Relaxed surfaces of Fe3Ir4 (I4/mmm)

Miller indices refer to the conventional cell with roughly a = 2.7 Å, c = 25.2 Å. A slab's termination, or an adsorbate's site, needn't be the most stable one. Unless it was free, the lattice is the bulk crystal's, which may come from another functional.

A (107) slab (30 Fe and 40 Ir atoms), relaxed in r2SCAN:
70
Lattice="5.4924 0 0 1.4087 15.71 0 0 0 23.0863" pbc="T T F"
Fe 1.333 5.649 7.144
Fe 4.079 5.649 7.144
Fe 1.343 10.088 7.143
Fe 4.09 10.088 7.143
Fe 1.333 1.192 7.23
Fe 4.08 1.192 7.23
Ir 2.713 7.9 7.224
Ir 5.459 7.9 7.224
Ir 2.705 3.423 7.252
Ir 5.451 3.423 7.252
Ir 2.738 12.361 7.283
Ir 5.485 12.361 7.283
Ir 1.376 14.649 7.325
Ir 4.122 14.649 7.325
Ir 2.704 6.157 9.301
Ir 5.45 6.157 9.301
Fe 1.336 8.394 9.323
Fe 4.082 8.394 9.323
Ir 2.731 10.619 9.315
Ir 5.478 10.619 9.315
Ir 2.706 1.705 9.371
Ir 5.452 1.705 9.371
Fe 1.33 3.945 9.354
Fe 4.076 3.945 9.354
Fe 2.744 15.232 9.433
Fe 5.49 15.232 9.433
Ir 1.365 12.972 9.483
Ir 4.111 12.972 9.483
Fe 1.327 2.269 11.543
Fe 4.073 2.269 11.543
Ir 2.697 4.497 11.508
Ir 5.444 4.497 11.508
Fe 1.327 6.701 11.457
Fe 4.073 6.701 11.457
Ir 2.712 8.955 11.493
Ir 5.458 8.955 11.493
Ir 2.703 0.04 11.578
Ir 5.45 0.04 11.578
Ir 1.351 11.293 11.594
Ir 4.097 11.293 11.594
Fe 2.736 13.546 11.629
Fe 5.482 13.546 11.629
Ir 2.698 7.276 13.604
Ir 5.444 7.276 13.604
Fe 1.325 0.592 13.733
Fe 4.071 0.592 13.733
Ir 2.695 2.833 13.715
Ir 5.441 2.833 13.715
Fe 1.319 5.016 13.654
Fe 4.065 5.016 13.654
Ir 1.332 9.628 13.771
Ir 4.078 9.628 13.771
Fe 2.727 11.854 13.763
Fe 5.474 11.854 13.763
Ir 1.36 14.09 13.785
Ir 4.106 14.09 13.785
Ir 2.696 1.115 15.834
Ir 5.442 1.115 15.834
Ir 2.688 5.598 15.762
Ir 5.434 5.598 15.762
Ir 1.325 7.886 15.803
Ir 4.071 7.886 15.803
Fe 1.321 3.346 15.856
Fe 4.067 3.346 15.856
Fe 2.72 10.159 15.943
Fe 5.466 10.159 15.943
Ir 1.35 12.347 15.863
Ir 4.097 12.347 15.863
Fe 2.73 14.598 15.942
Fe 5.477 14.598 15.942

A (105) slab (30 Fe and 40 Ir atoms), relaxed in r2SCAN with the first 26 atoms held:
70
Lattice="5.4924 0 0 -1.3476 14.197 0 0 0 25.9956" pbc="T T F"
Fe 1.368 10.213 10.907
Fe 4.114 10.213 10.907
Ir -0.01 8.008 11.258
Ir 2.736 8.008 11.258
Fe 1.358 5.833 11.624
Fe 4.104 5.833 11.624
Ir -0.02 3.614 11.967
Ir 2.726 3.614 11.967
Ir 1.348 1.287 12.25
Ir 4.094 1.287 12.25
Fe 1.368 13.265 12.593
Fe 4.114 13.265 12.593
Ir -0.01 11.09 12.96
Ir 2.736 11.09 12.96
Fe 1.358 8.885 13.311
Fe 4.104 8.885 13.311
Ir -0.02 6.68 13.661
Ir 2.726 6.68 13.661
Fe 1.348 4.505 14.028
Fe 4.094 4.505 14.028
Ir -0.031 2.286 14.371
Ir 2.716 2.286 14.371
Ir -0.01 14.156 14.654
Ir 2.736 14.156 14.654
Fe 1.358 11.937 14.997
Fe 4.104 11.937 14.997
Ir -0.002 6.168 7.311
Ir 2.744 6.168 7.311
Ir 1.369 3.941 7.561
Ir 4.115 3.941 7.561
Fe -0.009 1.71 7.775
Fe 2.737 1.71 7.775
Ir 0.006 13.777 8.2
Ir 2.752 13.777 8.2
Fe 1.369 11.56 8.489
Fe 4.115 11.56 8.489
Ir -0.003 9.401 8.884
Ir 2.743 9.401 8.884
Fe 1.371 7.244 9.165
Fe 4.117 7.244 9.165
Ir -0.011 4.944 9.617
Ir 2.735 4.944 9.617
Ir 1.363 2.577 9.847
Ir 4.109 2.577 9.847
Fe -0.025 0.393 10.195
Fe 2.721 0.393 10.195
Ir -0.003 12.395 10.545
Ir 2.743 12.395 10.545
Ir -0.021 9.776 15.378
Ir 2.726 9.776 15.378
Fe 1.35 7.564 15.706
Fe 4.096 7.564 15.706
Ir -0.027 5.379 16.075
Ir 2.719 5.379 16.075
Fe 1.347 3.185 16.389
Fe 4.093 3.185 16.389
Ir -0.045 0.887 16.836
Ir 2.701 0.887 16.836
Ir -0.016 12.779 17.008
Ir 2.73 12.779 17.008
Fe 1.348 10.593 17.417
Fe 4.094 10.593 17.417
Ir -0.023 8.381 17.715
Ir 2.723 8.381 17.715
Fe 1.349 6.22 18.127
Fe 4.095 6.22 18.127
Ir -0.031 3.985 18.397
Ir 2.715 3.985 18.397
Fe 1.328 1.904 18.687
Fe 4.074 1.904 18.687

A (103) slab (30 Fe and 40 Ir atoms), relaxed in r2SCAN:
70
Lattice="5.4924 0 0 1.3884 13.0915 0 0 0 26.9413" pbc="T T F"
Fe 1.34 6.198 7.296
Fe 4.086 6.198 7.296
Ir 2.707 11.692 7.593
Ir 5.453 11.692 7.593
Ir 2.723 4.198 7.99
Ir 5.469 4.198 7.99
Fe 1.329 9.628 8.216
Fe 4.076 9.628 8.216
Ir 1.336 2.023 8.7
Ir 4.082 2.023 8.7
Ir 2.707 7.549 8.934
Ir 5.453 7.549 8.934
Fe 4.082 12.98 9.304
Fe 6.829 12.98 9.304
Fe 1.341 5.471 9.799
Fe 4.087 5.471 9.799
Ir 2.703 10.847 10.085
Ir 5.449 10.847 10.085
Ir 2.712 3.338 10.57
Ir 5.458 3.338 10.57
Fe 1.332 8.759 10.837
Fe 4.078 8.759 10.837
Ir 1.33 1.083 11.224
Ir 4.077 1.083 11.224
Ir 2.709 6.675 11.619
Ir 5.455 6.675 11.619
Fe 1.333 12.066 11.936
Fe 4.079 12.066 11.936
Fe 1.332 4.609 12.406
Fe 4.078 4.609 12.406
Ir 2.7 9.993 12.694
Ir 5.446 9.993 12.694
Ir 2.696 2.479 13.136
Ir 5.442 2.479 13.136
Fe 1.327 7.907 13.471
Fe 4.073 7.907 13.471
Ir 1.316 0.244 13.805
Ir 4.063 0.244 13.805
Ir 2.701 5.821 14.247
Ir 5.447 5.821 14.247
Fe 1.322 11.205 14.536
Fe 4.069 11.205 14.536
Fe 1.321 3.748 15.005
Fe 4.068 3.748 15.005
Ir 2.692 9.138 15.322
Ir 5.438 9.138 15.322
Ir 2.682 1.639 15.717
Ir 5.428 1.639 15.717
Fe 1.323 7.055 16.104
Fe 4.069 7.055 16.104
Ir 2.689 12.476 16.371
Ir 5.435 12.476 16.371
Ir 2.698 4.967 16.856
Ir 5.444 4.967 16.856
Fe 1.314 10.343 17.143
Fe 4.06 10.343 17.143
Fe 1.318 2.834 17.637
Fe 4.065 2.834 17.637
Ir 2.694 8.265 18.007
Ir 5.44 8.265 18.007
Ir 2.677 0.7 18.242
Ir 5.423 0.7 18.242
Fe 1.325 6.186 18.726
Fe 4.071 6.186 18.726
Ir 2.678 11.616 18.952
Ir 5.424 11.616 18.952
Ir 2.694 4.122 19.348
Ir 5.44 4.122 19.348
Fe 1.315 9.616 19.645
Fe 4.061 9.616 19.645

A (001) slab (6 Fe and 8 Ir atoms), relaxed in r2SCAN:
14
Lattice="3.8765 0 0 0 3.8909 0 0 0 24.8464" pbc="T T F"
Ir 0 0 7.235
Ir 1.938 1.945 7.235
Fe 1.938 0 8.89
Fe 0 1.945 8.89
Ir 0 0 10.677
Ir 1.938 1.945 10.677
Fe 1.938 0 12.423
Fe 0 1.945 12.423
Ir 0 0 14.169
Ir 1.938 1.945 14.169
Fe 1.938 0 15.956
Fe 0 1.945 15.956
Ir 0 0 17.611
Ir 1.938 1.945 17.611
